Relaxed point defects in InGa3Te4 (R3m)

Each is one defect in a periodic cell, named by the atoms that it adds and removes. Nearby atoms may have rearranged, and its site needn't be the most stable one. Unless it was free, the lattice is the bulk crystal's, which may come from another functional.

One In vacancy (Ga18In5Te24, charge -1), loosely relaxed in r2SCAN+rVV10:
47
Lattice="0 4.7816 -8.5341 0 -9.5633 -8.5341 -12.423 7.1724 0" pbc="T T T"
Ga -6.267 -1.18 -15.866
Te -0.003 -2.551 -14.891
Te -10.5 1.272 -14.937
Te -4.162 -2.383 -14.691
Te -6.359 1.128 -14.5
Te -6.345 -3.657 -11.167
Te -1.941 -3.686 -11.179
Te -4.13 0.134 -11.161
Te -10.478 3.487 -11.181
Te -6.068 3.519 -11.163
Te -8.278 0.021 -10.959
Te -0.001 -0.049 -11.005
Te -12.42 -0.154 -10.719
In -4.132 -2.411 -9.927
In -8.287 4.761 -9.928
Ga -2.048 -5.95 -9.752
Ga -8.272 -2.417 -9.788
Ga -10.372 1.226 -9.753
Ga -6.168 1.213 -9.787
Ga -2.083 1.185 -9.799
Ga -12.421 4.723 -9.799
Ga -4.141 4.757 -9.785
Ga -10.338 8.357 -9.802
Ga -8.276 -2.422 -7.354
Ga -2.079 1.197 -7.362
Ga -4.141 4.75 -7.351
Ga -10.345 8.365 -7.366
Ga -2.044 -5.945 -7.314
Ga -10.383 1.227 -7.314
Ga -6.15 1.213 -7.328
Ga -12.421 4.742 -7.337
In -4.148 -2.398 -7.193
In -8.273 4.774 -7.194
Te -1.916 3.668 -6.4
Te -8.258 0.011 -6.163
Te 0 -0.016 -6.147
Te -4.099 0.146 -5.965
Te -6.061 3.52 -5.965
Te -8.319 7.322 -5.97
Te -1.944 -3.641 -5.948
Te -10.475 3.531 -5.945
Te -8.288 2.525 -2.629
Te -4.139 2.41 -2.426
Te -1.933 -1.128 -2.225
Te -10.481 6.046 -2.226
Ga -6.249 3.601 -1.256
In -12.42 7.166 -0.039

One In vacancy (Ga18In5Te24, charge -3), relaxed in r2SCAN+rVV10:
47
Lattice="0 4.7816 -8.5341 0 -9.5633 -8.5341 -12.423 7.1724 0" pbc="T T T"
Ga -6.251 -1.187 -15.872
Te -4.133 -2.402 -14.753
Te -12.418 4.718 -14.69
Te -10.388 1.225 -14.645
Te -6.333 1.125 -14.521
Te -1.941 -3.651 -11.15
Te -6.309 -3.654 -11.136
Te -4.139 0.123 -11.132
Te -10.472 3.522 -11.149
Te -6.116 3.518 -11.132
Te -0.002 -7.212 -11.026
Te -8.299 -0.002 -10.927
Te -12.421 7.185 -10.909
In -4.12 -2.403 -9.892
In -8.3 4.769 -9.883
Ga -1.961 -5.988 -9.792
Ga -8.339 -2.471 -9.799
Ga -10.462 1.183 -9.797
Ga -6.189 1.202 -9.786
Ga -2.109 1.301 -9.79
Ga -12.419 4.743 -9.777
Ga -4.084 4.697 -9.795
Ga -10.308 8.472 -9.79
Ga -8.351 -2.494 -7.351
Ga -1.962 -5.992 -7.345
Ga 0 -2.424 -7.322
Ga -10.457 1.184 -7.349
Ga -6.171 1.2 -7.335
Ga -2.105 1.306 -7.338
Ga -4.071 4.68 -7.347
Ga -10.312 8.479 -7.339
In -4.127 -2.395 -7.172
In -8.29 4.776 -7.162
Te -8.29 -0.015 -6.219
Te -12.419 7.202 -6.202
Te -2.029 3.619 -6.116
Te -1.94 -3.667 -5.962
Te -4.126 0.144 -5.972
Te -10.483 3.507 -5.959
Te -6.084 3.51 -5.98
Te -8.291 7.319 -5.972
Te -8.279 2.511 -2.596
Te -2.065 -1.184 -2.519
Te -10.351 5.984 -2.524
Te -4.119 2.384 -2.388
Ga -6.229 3.595 -1.255
In -12.417 7.142 -0.087

One In vacancy (Ga18In5Te24, charge -2, atomic moments summing to 0.6 μB), loosely relaxed in r2SCAN+rVV10:
47
Lattice="0 4.7816 -8.5341 0 -9.5633 -8.5341 -12.423 7.1724 0" pbc="T T T"
Ga -6.258 -1.187 -15.869
Te -10.443 1.244 -14.811
Te -12.421 4.678 -14.795
Te -4.148 -2.393 -14.713
Te -6.341 1.12 -14.507
Te -6.326 -3.658 -11.16
Te -1.942 -3.668 -11.167
Te -4.139 0.124 -11.157
Te -10.48 3.502 -11.176
Te -6.09 3.515 -11.156
Te 0.001 -0.017 -10.96
Te -8.286 0.006 -10.938
Te -0.001 -7.266 -10.846
In -4.128 -2.408 -9.918
In -8.296 4.762 -9.925
Ga -2.014 -5.96 -9.762
Ga -8.293 -2.448 -9.787
Ga -10.407 1.212 -9.767
Ga -6.175 1.207 -9.789
Ga -2.105 1.23 -9.794
Ga -12.42 4.735 -9.793
Ga -4.126 4.728 -9.786
Ga -10.316 8.405 -9.8
Ga -2.098 1.234 -7.351
Ga -10.323 8.409 -7.358
Ga -2.012 -5.956 -7.319
Ga -8.299 -2.457 -7.348
Ga 0.001 -2.423 -7.333
Ga -10.41 1.218 -7.323
Ga -6.158 1.205 -7.332
Ga -4.12 4.718 -7.347
In -4.142 -2.395 -7.189
In -8.277 4.774 -7.197
Te -1.974 3.638 -6.282
Te -8.27 -0.001 -6.186
Te -12.42 7.179 -6.174
Te -1.945 -3.64 -5.952
Te -4.116 0.141 -5.965
Te -10.474 3.534 -5.953
Te -6.079 3.513 -5.973
Te -8.303 7.312 -5.975
Te -8.279 2.516 -2.625
Te -4.13 2.397 -2.404
Te -1.992 -1.151 -2.338
Te -10.424 6.023 -2.348
Ga -6.241 3.599 -1.258
In -12.418 7.165 -0.045

One Ga vacancy (Ga17In6Te24, charge -1), relaxed in r2SCAN+rVV10:
47
Lattice="0 4.7816 -8.5341 0 -9.5633 -8.5341 -12.423 7.1724 0" pbc="T T T"
In -12.379 2.337 -15.924
Ga -6.235 -1.156 -15.812
Te -4.053 -2.372 -14.76
Te -6.302 1.139 -14.422
Te -10.278 1.196 -14.424
Te -0.147 -7.081 -11.307
Te -1.969 -3.576 -11.197
Te -6.204 3.478 -11.086
Te -6.349 -3.638 -11.048
Te -4.213 0.074 -11.04
Te -12.416 7.126 -10.856
Te -10.515 3.119 -10.451
Te -8.563 0.1 -10.421
Ga -2.063 -5.973 -9.961
In -4.128 -2.446 -9.81
Ga -4.191 4.711 -9.813
In -8.344 4.781 -9.811
Ga -0.065 -2.473 -9.656
Ga -8.322 -2.449 -9.681
Ga -6.228 1.187 -9.669
Ga -2.138 1.168 -9.715
Ga -10.346 8.404 -9.703
Ga -10.074 1.373 -8.095
Ga -2.02 -5.901 -7.522
Ga -4.117 4.742 -7.366
Ga -2.065 1.234 -7.253
Ga -8.273 -2.428 -7.232
Ga -0.004 -2.435 -7.218
Ga -6.107 1.23 -7.222
Ga -10.288 8.44 -7.236
In -4.086 -2.391 -7.089
In -8.195 4.899 -7.103
Te -12.142 0.247 -6.604
Te -8.304 0.079 -6.227
Te -10.362 3.436 -6.132
Te -12.384 7.184 -6.079
Te -2.13 3.611 -5.998
Te -1.938 -3.744 -5.901
Te -4.081 0.144 -5.869
Te -6.03 3.574 -5.909
Te -8.254 7.391 -5.836
Te -2.254 -1.369 -2.624
Te -8.364 2.486 -2.572
Te -10.226 5.872 -2.607
Te -4.26 2.376 -2.417
In -0.059 0.035 -1.563
Ga -6.324 3.57 -1.201

One Ga vacancy (Ga17In6Te24, charge -3), loosely relaxed in r2SCAN+rVV10:
47
Lattice="0 4.7816 -8.5341 0 -9.5633 -8.5341 -12.423 7.1724 0" pbc="T T T"
Ga -6.276 -1.185 -15.817
In -0.001 -4.675 -15.655
Te -4.163 -2.405 -14.705
Te -10.237 1.17 -14.469
Te -0.024 -2.226 -14.417
Te -6.305 1.108 -14.439
Te -0.07 -7.036 -11.154
Te -6.299 -3.665 -11.086
Te -1.972 -3.654 -11.082
Te -4.086 0.117 -11.095
Te -6.115 3.497 -11.081
Te -10.481 3.424 -10.999
Te -12.402 7.197 -10.886
Te -8.299 0.022 -10.79
In -8.351 4.781 -9.919
In -4.13 -2.394 -9.844
Ga -12.372 4.72 -9.763
Ga -1.997 -5.995 -9.744
Ga -8.235 -2.375 -9.725
Ga -6.181 1.148 -9.741
Ga -2.079 1.208 -9.713
Ga -4.162 4.723 -9.746
Ga -10.313 8.42 -9.727
Ga -10.452 1.164 -8.438
Ga -1.972 -6.009 -7.29
Ga -8.237 -2.394 -7.273
Ga -6.185 1.15 -7.291
Ga -2.091 1.212 -7.265
Ga -12.373 4.718 -7.318
Ga -4.15 4.706 -7.301
Ga -10.303 8.425 -7.274
In -8.334 4.788 -7.201
In -4.14 -2.397 -7.132
Te -8.296 0.02 -6.217
Te -10.459 3.435 -6.092
Te -12.4 7.177 -6.136
Te -1.947 -3.653 -5.961
Te -6.13 3.513 -5.98
Te -4.11 0.124 -5.907
Te -2.178 3.53 -5.939
Te -8.294 7.304 -5.911
Te -8.309 2.553 -2.594
Te -2.157 -1.266 -2.518
Te -10.245 5.959 -2.514
Te -4.183 2.387 -2.328
In -0.002 0.123 -1.307
Ga -6.286 3.594 -1.198

One Ga vacancy (Ga17In6Te24, charge -2, atomic moments summing to 0.7 μB), loosely relaxed in r2SCAN+rVV10:
47
Lattice="0 4.7816 -8.5341 0 -9.5633 -8.5341 -12.423 7.1724 0" pbc="T T T"
Ga -6.264 -1.183 -15.816
In -0.013 -4.777 -15.683
Te -4.156 -2.41 -14.67
Te -12.327 4.969 -14.701
Te -6.313 1.118 -14.448
Te -10.242 1.156 -14.436
Te -6.302 -3.655 -11.086
Te -1.963 -3.644 -11.13
Te -4.121 0.108 -11.095
Te -6.115 3.508 -11.092
Te -12.35 0.187 -10.868
Te -12.406 7.188 -10.908
Te -10.461 3.394 -10.846
Te -8.37 0.049 -10.698
In -8.305 4.816 -9.89
In -4.115 -2.405 -9.848
Ga -2.051 -5.955 -9.74
Ga -8.265 -2.408 -9.734
Ga -6.185 1.171 -9.74
Ga -2.091 1.21 -9.737
Ga -12.419 4.74 -9.746
Ga -4.156 4.717 -9.738
Ga -10.315 8.414 -9.738
Ga -10.381 1.205 -8.46
Ga -2.036 -5.965 -7.295
Ga -8.264 -2.418 -7.278
Ga -6.188 1.169 -7.289
Ga -2.1 1.218 -7.28
Ga -12.421 4.736 -7.296
Ga -4.143 4.706 -7.285
Ga -10.311 8.43 -7.277
In -8.286 4.823 -7.175
In -4.125 -2.408 -7.133
Te -8.345 0.033 -6.285
Te -10.442 3.394 -6.212
Te -12.41 7.19 -6.125
Te -1.953 -3.656 -5.906
Te -4.126 0.122 -5.926
Te -6.116 3.512 -5.949
Te -2.182 3.515 -5.902
Te -8.296 7.329 -5.9
Te -2.186 -1.271 -2.569
Te -8.305 2.551 -2.607
Te -10.245 5.927 -2.569
Te -4.172 2.375 -2.346
In -0.019 0.016 -1.327
Ga -6.276 3.594 -1.204

One Te vacancy (Ga18In6Te23, charge +2), relaxed in r2SCAN+rVV10:
47
Lattice="0 4.7816 -8.5341 0 -9.5633 -8.5341 -12.423 7.1724 0" pbc="T T T"
Ga -6.209 -1.149 -15.834
In -12.417 2.352 -15.706
Te -4.139 -2.388 -14.644
Te -6.286 1.153 -14.469
Te -12.421 4.873 -14.455
Te -10.216 1.142 -14.422
Te -1.982 -3.675 -11.151
Te -4.172 0.118 -11.167
Te -6.312 -3.641 -11.112
Te -12.417 0.118 -11.112
Te -10.43 3.5 -11.149
Te -6.102 3.529 -11.104
Te -8.277 0.006 -10.896
Te -12.42 7.181 -10.773
In -4.13 -2.383 -9.898
Ga -2.175 1.261 -9.86
Ga -12.419 4.672 -9.852
In -8.285 4.79 -9.891
Ga -10.241 8.429 -9.862
Ga -2.03 -5.97 -9.75
Ga -8.272 -2.424 -9.755
Ga -6.175 1.222 -9.752
Ga -4.143 4.746 -9.752
Ga -10.385 1.205 -9.748
Ga -2.627 1.506 -7.463
Ga -12.421 4.155 -7.455
Ga -9.781 8.682 -7.468
Ga -2.026 -6.013 -7.294
Ga -8.231 -2.413 -7.301
Ga -10.391 1.159 -7.292
Ga -6.201 1.242 -7.295
Ga -4.184 4.761 -7.299
In -4.111 -2.379 -7.191
In -8.302 4.797 -7.183
Te -8.272 0.001 -6.114
Te -1.969 -3.675 -5.885
Te -4.16 0.12 -5.882
Te -10.448 3.498 -5.886
Te -6.127 3.545 -5.931
Te -2.196 3.537 -5.891
Te -8.251 7.302 -5.881
Te -2.18 -1.215 -2.627
Te -8.247 2.503 -2.636
Te -10.236 5.956 -2.625
Te -4.142 2.395 -2.358
In -12.419 7.167 -1.343
Ga -6.246 3.616 -1.225

One Te vacancy (Ga18In6Te23, charge -2), loosely relaxed in r2SCAN+rVV10:
47
Lattice="0 4.7816 -8.5341 0 -9.5633 -8.5341 -12.423 7.1724 0" pbc="T T T"
Ga -6.246 -1.193 -15.873
In -12.409 2.401 -15.737
Te -4.169 -2.408 -14.652
Te -6.201 1.161 -14.608
Te -10.205 1.163 -14.492
Te -0.037 -2.286 -14.449
Te -0.171 -6.884 -11.068
Te -6.15 3.451 -11.115
Te -6.067 -3.604 -11.023
Te -4.099 -0.105 -10.978
Te -10.71 3.599 -11.018
Te -8.345 0.031 -10.902
Te -12.392 7.293 -10.878
In -3.033 -3.015 -10.107
In -8.376 4.771 -9.933
Ga -2.357 -5.651 -9.84
Ga -8.15 -2.416 -9.786
Ga -0.415 -2.286 -9.768
Ga -6.153 1.116 -9.778
Ga -2.147 1.218 -9.772
Ga -10.499 1.257 -9.727
Ga -4.221 4.709 -9.741
Ga -10.318 8.465 -9.709
In -3.965 -2.504 -7.514
Ga -2.058 -5.93 -7.357
Ga -8.225 -2.448 -7.341
Ga -0.067 -2.445 -7.297
Ga -10.436 1.208 -7.275
Ga -6.17 1.185 -7.335
Ga -2.111 1.228 -7.317
Ga -4.163 4.738 -7.297
Ga -10.309 8.39 -7.264
In -8.271 4.769 -7.211
Te -8.292 -0.008 -6.16
Te -4.135 0.001 -6.082
Te -0.009 0.041 -6.099
Te -10.449 3.539 -5.959
Te -6.108 3.487 -5.951
Te -2.185 3.549 -5.948
Te -8.264 7.292 -5.941
Te -1.952 -3.679 -5.821
Te -2.228 -1.244 -2.572
Te -8.332 2.555 -2.577
Te -10.207 5.993 -2.551
Te -4.245 2.291 -2.399
In -0.048 0.107 -1.392
Ga -6.257 3.622 -1.258

One Te vacancy (Ga18In6Te23, charge -4), loosely relaxed in r2SCAN+rVV10:
47
Lattice="0 4.7816 -8.5341 0 -9.5633 -8.5341 -12.423 7.1724 0" pbc="T T T"
Ga -6.273 -1.168 -15.899
In -12.404 2.424 -15.624
Te -4.213 -2.369 -14.648
Te -0.022 -2.256 -14.352
Te -10.183 1.155 -14.437
In -2.84 -3.148 -11.241
Te -6.172 3.545 -11.059
Te -0.082 -6.943 -11.001
Te -6.258 -3.572 -10.966
Te -10.573 3.552 -10.98
Te -8.35 0.037 -10.85
Te -4.202 -0.023 -10.851
Te -0.048 -0.009 -10.778
Ga -2.125 -5.418 -9.805
Ga -0.506 -2.65 -9.754
Ga -8.302 -2.443 -9.775
In -8.368 4.783 -9.787
Ga -10.45 1.25 -9.662
Ga -6.205 1.224 -9.719
Ga -2.169 1.218 -9.728
Ga -4.225 4.775 -9.69
Ga -10.408 8.422 -9.714
In -3.728 -2.61 -8.231
Ga -2.039 -5.878 -7.322
Ga -0.045 -2.462 -7.297
Ga -8.24 -2.446 -7.34
Ga -6.162 1.196 -7.28
Ga -2.118 1.236 -7.28
Ga -10.329 8.404 -7.258
Ga -10.416 1.219 -7.198
Ga -4.163 4.759 -7.235
In -8.278 4.766 -7.06
Te -6.062 -3.527 -6.321
Te -4.123 -0.15 -6.259
Te -8.274 -0.025 -6.109
Te -0.009 0.06 -6.077
Te -2.033 -3.6 -5.863
Te -6.078 3.486 -5.856
Te -2.194 3.549 -5.871
Te -8.276 7.346 -5.901
Te -10.459 3.52 -5.832
Te -2.255 -1.223 -2.512
Te -8.379 2.504 -2.528
Te -10.347 5.96 -2.536
Te -4.165 2.375 -2.297
In -0.093 0.088 -1.282
Ga -6.29 3.632 -1.272

One Te vacancy (Ga18In6Te23, charge +1, atomic moments summing to 0.4 μB), loosely relaxed in r2SCAN+rVV10:
47
Lattice="0 4.7816 -8.5341 0 -9.5633 -8.5341 -12.423 7.1724 0" pbc="T T T"
Ga -6.24 -1.152 -15.832
In -12.413 2.369 -15.686
Te -4.158 -2.379 -14.655
Te -10.222 1.104 -14.456
Te -6.308 1.139 -14.448
Te -12.418 4.896 -14.448
Te -1.99 -3.667 -11.152
Te -4.153 0.108 -11.163
Te -6.329 -3.657 -11.122
Te -12.419 0.127 -11.107
Te -10.42 3.507 -11.149
Te -6.096 3.519 -11.117
Te -8.273 0.01 -10.882
Te -12.414 7.158 -10.931
In -4.151 -2.401 -9.889
Ga -2.113 1.22 -9.866
In -8.27 4.781 -9.881
Ga -10.287 8.385 -9.859
Ga -6.154 1.217 -9.751
Ga -12.42 4.702 -9.834
Ga -2.024 -5.951 -9.739
Ga -8.273 -2.433 -9.744
Ga -10.389 1.22 -9.741
Ga -4.146 4.738 -9.74
Ga -2.441 1.382 -7.449
Ga -12.416 4.567 -7.385
Ga -9.998 8.526 -7.437
Ga -2.019 -5.977 -7.288
Ga -8.244 -2.429 -7.296
Ga -10.395 1.189 -7.29
Ga -6.178 1.239 -7.301
Ga -4.176 4.757 -7.292
In -4.135 -2.401 -7.179
In -8.276 4.772 -7.171
Te -8.257 0 -6.129
Te -1.944 -3.645 -5.93
Te -4.142 0.118 -5.913
Te -10.468 3.52 -5.931
Te -6.104 3.528 -5.914
Te -2.191 3.508 -5.927
Te -8.266 7.287 -5.909
Te -2.172 -1.219 -2.596
Te -8.256 2.495 -2.639
Te -10.238 5.945 -2.596
Te -4.142 2.398 -2.339
In -12.414 7.184 -1.323
Ga -6.267 3.61 -1.215

One Te vacancy (Ga18In6Te23, charge -3, atomic moments summing to 0.6 μB), loosely relaxed in r2SCAN+rVV10:
47
Lattice="0 4.7816 -8.5341 0 -9.5633 -8.5341 -12.423 7.1724 0" pbc="T T T"
Ga -6.259 -1.173 -15.88
In -12.416 2.404 -15.657
Te -6.108 1.236 -14.776
Te -4.201 -2.395 -14.613
Te -0.025 -2.265 -14.395
Te -10.198 1.156 -14.448
Te -6.181 3.515 -11.089
Te -0.115 -6.934 -11.022
Te -6.185 -3.571 -10.978
Te -10.612 3.576 -11.002
Te -8.339 0.039 -10.869
Te -4.175 -0.037 -10.91
In -2.698 -3.213 -10.776
Te -0.002 0.112 -10.841
Ga -2.28 -5.692 -9.789
Ga -8.242 -2.426 -9.779
Ga -0.338 -2.358 -9.757
Ga -2.184 1.238 -9.751
In -8.365 4.79 -9.845
Ga -6.181 1.199 -9.743
Ga -10.463 1.254 -9.691
Ga -4.241 4.718 -9.691
Ga -10.353 8.465 -9.698
In -3.868 -2.544 -8.064
Ga -2.066 -5.933 -7.305
Ga -8.244 -2.443 -7.338
Ga -0.064 -2.446 -7.283
Ga -6.17 1.196 -7.302
Ga -2.131 1.236 -7.301
Ga -10.414 1.21 -7.232
Ga -4.184 4.742 -7.238
Ga -10.319 8.396 -7.248
In -8.273 4.779 -7.123
Te -4.139 -0.11 -6.214
Te -8.281 -0.012 -6.117
Te -0.02 0.051 -6.087
Te -2.018 -3.631 -5.906
Te -10.467 3.537 -5.905
Te -6.111 3.483 -5.874
Te -2.203 3.543 -5.89
Te -8.266 7.327 -5.907
Te -2.245 -1.211 -2.537
Te -8.372 2.525 -2.55
Te -10.293 5.989 -2.537
Te -4.245 2.298 -2.342
In -0.076 0.084 -1.313
Ga -6.299 3.643 -1.259

One interstitial In atom (Ga18In7Te24, charge +1), relaxed in r2SCAN+rVV10:
49
Lattice="0 4.7816 -8.5341 0 -9.5633 -8.5341 -12.423 7.1724 0" pbc="T T T"
Ga -6.255 -1.127 -15.821
In -12.418 2.43 -15.571
Te -4.139 -2.324 -14.646
Te -10.202 1.152 -14.445
Te -6.277 1.151 -14.409
Te -12.418 4.984 -14.422
Te -2.005 -3.671 -11.181
Te -12.422 0.115 -11.188
Te -4.136 0.184 -11.166
Te -10.414 3.504 -11.18
Te -6.316 -3.619 -11.139
Te -6.098 3.553 -11.132
Te -8.222 0.018 -10.89
Te 0.001 0.026 -10.808
Ga 0.001 -2.513 -9.907
In -4.143 -2.336 -9.948
In -8.274 4.837 -9.947
Ga -2.031 -5.982 -9.81
Ga -10.388 1.193 -9.813
Ga -2.171 1.241 -9.723
Ga -6.149 1.269 -9.74
Ga -10.248 8.41 -9.727
Ga -8.131 -2.349 -9.643
Ga -4.281 4.823 -9.637
Ga 0.001 -2.456 -7.503
Ga -2.017 -6.034 -7.364
Ga -10.4 1.141 -7.366
Ga -6.165 1.263 -7.283
Ga -2.205 1.263 -7.294
Ga -10.213 8.439 -7.3
Ga -8.214 -2.393 -7.205
In -4.235 -2.301 -7.244
Ga -4.199 4.777 -7.2
In -8.179 4.868 -7.244
Te -12.417 7.192 -6.341
Te -2.004 -3.634 -6.144
Te -8.28 0.064 -6.112
Te -10.415 3.541 -6.144
Te -4.161 0.148 -5.893
Te -6.137 3.54 -5.87
Te -2.21 3.54 -5.906
Te -8.259 7.32 -5.899
In -12.42 4.885 -4.171
Te -8.28 2.574 -2.635
Te -2.23 -1.14 -2.398
Te -4.195 2.406 -2.352
Te -10.181 6.031 -2.402
Ga -6.27 3.661 -1.209
In -12.417 7.286 -1.202

One interstitial In atom (Ga18In7Te24, charge +3), relaxed in r2SCAN+rVV10:
49
Lattice="0 4.7816 -8.5341 0 -9.5633 -8.5341 -12.423 7.1724 0" pbc="T T T"
Ga -6.136 -1.069 -15.915
In -0.168 -4.69 -15.554
Te -10.282 1.081 -14.755
Te -4.172 -2.372 -14.639
Te -0.027 -2.208 -14.367
Te -6.301 1.086 -14.351
In -10.223 -1.165 -12.791
Te -6.326 -3.623 -11.208
Te -10.482 3.432 -11.194
Te -6.049 3.5 -11.177
Te -1.997 -3.677 -11.133
Te -4.109 0.098 -11.106
Te 0.001 -7.064 -10.952
Te -0.059 -0.086 -11.026
Te -8.296 -0.006 -10.734
Ga -10.311 8.217 -10.088
In -8.283 4.717 -10.016
In -4.164 -2.42 -9.859
Ga -0.001 -2.495 -9.813
Ga -2.071 1.181 -9.771
Ga -4.159 4.758 -9.757
Ga -2.149 -5.891 -9.662
Ga -8.142 -2.47 -9.665
Ga -6.049 1.279 -9.73
Ga -10.41 1.282 -9.616
Ga -10.338 8.394 -7.675
Ga -6.175 1.225 -7.257
Ga -2.172 1.246 -7.309
Ga -12.408 4.649 -7.34
In -8.323 4.608 -7.304
Ga -4.194 4.775 -7.312
Ga -2.063 -5.91 -7.199
Ga -8.118 -2.399 -7.22
Ga -10.4 1.237 -7.17
In -4.172 -2.404 -7.14
Te -12.349 7.216 -6.338
Te -8.318 7.279 -6.321
Te -8.268 0.009 -6.08
Te -6.131 3.557 -5.95
Te -1.957 -3.575 -5.895
Te -4.141 0.124 -5.927
Te -2.279 3.509 -5.907
Te -10.47 3.571 -5.866
Te -8.185 2.46 -2.713
Te -2.152 -1.262 -2.527
Te -4.113 2.389 -2.403
Te -10.239 6.004 -2.418
Ga -6.217 3.639 -1.301
In -0.066 -0.014 -1.191

One interstitial In atom (Ga18In7Te24, charge -1), relaxed in r2SCAN+rVV10:
49
Lattice="0 4.7816 -8.5341 0 -9.5633 -8.5341 -12.423 7.1724 0" pbc="T T T"
Ga -6.217 -1.101 -15.827
In -12.419 2.413 -15.733
Te -4.13 -2.342 -14.681
Te -10.196 1.223 -14.51
Te -6.281 1.19 -14.458
Te -12.389 4.942 -14.52
Te -6.386 -3.692 -11.221
Te -1.973 -3.615 -11.072
Te -12.421 0.182 -11.096
Te -4.116 0.195 -11.105
Te -10.466 3.509 -11.137
Te -6.141 3.59 -11.124
Te -8.144 -0.03 -11.004
Te -12.412 7.39 -11.005
In -4.282 -2.391 -9.932
Ga -10.231 1.189 -9.853
Ga -2.07 1.465 -9.851
In -8.367 4.772 -9.857
Ga -2.094 -5.946 -9.757
Ga -8.228 -2.4 -9.776
Ga -6.153 1.279 -9.782
Ga -4.186 4.819 -9.779
Ga -10.348 8.482 -9.774
In -1.405 -1.353 -8.961
Ga -12.292 3.09 -9.035
Ga -10.411 1.295 -7.383
Ga -2.068 1.258 -7.373
Ga -1.971 -5.862 -7.309
Ga -8.201 -2.395 -7.324
Ga -6.188 1.276 -7.343
Ga -4.113 4.804 -7.332
Ga -10.307 8.484 -7.325
In -4.073 -2.329 -7.212
In -8.285 4.815 -7.153
Ga -12.282 4.744 -7.03
Te -8.258 0.035 -6.182
Te -4.135 0.214 -6.019
Te -6.063 3.58 -5.984
Te -2.178 3.599 -5.952
Te -12.374 7.359 -6.031
Te -8.277 7.367 -5.99
Te -1.99 -3.631 -5.823
Te -10.314 3.469 -5.766
Te -2.223 -1.048 -2.694
Te -10.223 6.013 -2.596
Te -8.301 2.529 -2.524
Te -4.22 2.433 -2.405
In -0.012 0.044 -1.374
Ga -6.273 3.648 -1.204

One interstitial In atom (Ga18In7Te24, charge -3), loosely relaxed in r2SCAN+rVV10:
49
Lattice="0 4.7816 -8.5341 0 -9.5633 -8.5341 -12.423 7.1724 0" pbc="T T T"
Ga -6.167 -1.098 -15.897
Te -10.408 1.162 -14.723
Te -4.203 -2.33 -14.528
Te -6.345 1.131 -14.443
Te -12.4 4.848 -14.385
In -10.433 -1.154 -12.633
Te -6.243 -3.698 -11.232
Te -6.175 3.428 -11.233
Te -4.102 0.105 -11.11
Te -10.471 3.335 -11.069
Te -0.16 -7.045 -10.985
Te -2.028 -3.744 -10.997
Te -0.037 -0.091 -10.873
Te -8.144 -0.042 -10.802
In -8.319 4.657 -9.921
Ga -8.168 -2.555 -9.753
In -4.166 -2.402 -9.845
Ga -12.41 4.606 -9.754
Ga -10.307 8.257 -9.829
Ga -2.109 1.231 -9.727
Ga -6.06 1.251 -9.699
Ga -4.248 4.622 -9.719
Ga -10.409 0.91 -9.558
Ga -2.181 -6.092 -9.527
In -11.087 -1.758 -8.533
In -1.41 5.329 -8.472
Ga -10.291 8.381 -7.43
Ga -8.304 -2.385 -7.306
Ga -2.17 1.307 -7.283
Ga -12.404 4.651 -7.293
Ga -4 4.814 -7.266
Ga -6.098 1.273 -7.231
In -8.248 4.679 -7.199
Ga -2.015 -5.996 -7.094
In -4.166 -2.378 -7.124
Ga -10.418 1.276 -7.132
Te -0.009 -0.019 -6.261
Te -8.211 0.046 -6.095
Te -8.215 7.275 -6.094
Te -2.03 3.54 -5.955
Te -1.963 -3.575 -5.86
Te -4.114 0.126 -5.863
Te -6.044 3.567 -5.888
Te -10.446 3.654 -5.792
Te -8.265 2.424 -2.608
Te -2.079 -1.209 -2.369
Te -4.173 2.303 -2.351
Te -10.348 5.89 -2.327
Ga -6.224 3.592 -1.29

One interstitial In atom (Ga18In7Te24, charge +2, atomic moments summing to 0.6 μB), relaxed in r2SCAN+rVV10:
49
Lattice="0 4.7816 -8.5341 0 -9.5633 -8.5341 -12.423 7.1724 0" pbc="T T T"
Ga -6.244 -1.122 -15.816
In -12.422 2.43 -15.551
Te -4.135 -2.325 -14.641
Te -10.214 1.152 -14.414
Te -6.287 1.161 -14.415
Te -12.415 4.99 -14.404
Te -2.016 -3.686 -11.216
Te -12.418 0.109 -11.191
Te -10.39 3.496 -11.214
Te -6.324 -3.618 -11.12
Te -4.124 0.188 -11.14
Te -6.083 3.55 -11.133
Te -8.225 0.017 -10.907
Te -12.42 7.247 -10.804
Ga -12.418 4.652 -10.006
In -4.127 -2.346 -9.942
In -8.269 4.823 -9.942
Ga -2.03 -5.981 -9.817
Ga -10.382 1.196 -9.825
Ga -8.148 -2.34 -9.656
Ga -2.172 1.241 -9.684
Ga -6.158 1.27 -9.735
Ga -10.247 8.406 -9.687
Ga -4.277 4.823 -9.64
Ga -12.422 4.749 -7.595
Ga -2.011 -6.055 -7.358
Ga -10.41 1.13 -7.369
Ga -6.179 1.274 -7.279
Ga -8.243 -2.403 -7.206
In -4.251 -2.28 -7.233
Ga -2.211 1.275 -7.243
Ga -4.187 4.769 -7.191
In -8.155 4.886 -7.234
Ga -10.21 8.437 -7.244
Te -0.001 -0.03 -6.32
Te -1.97 -3.598 -6.204
Te -10.446 3.579 -6.209
Te -8.291 0.061 -6.12
Te -4.178 0.158 -5.88
Te -6.135 3.545 -5.857
Te -2.207 3.547 -5.874
Te -8.242 7.326 -5.878
In -0.002 -2.329 -4.216
Te -8.29 2.576 -2.607
Te -2.191 -1.173 -2.404
Te -4.185 2.402 -2.358
Te -10.222 5.989 -2.416
Ga -6.261 3.658 -1.201
In -12.415 7.297 -1.181
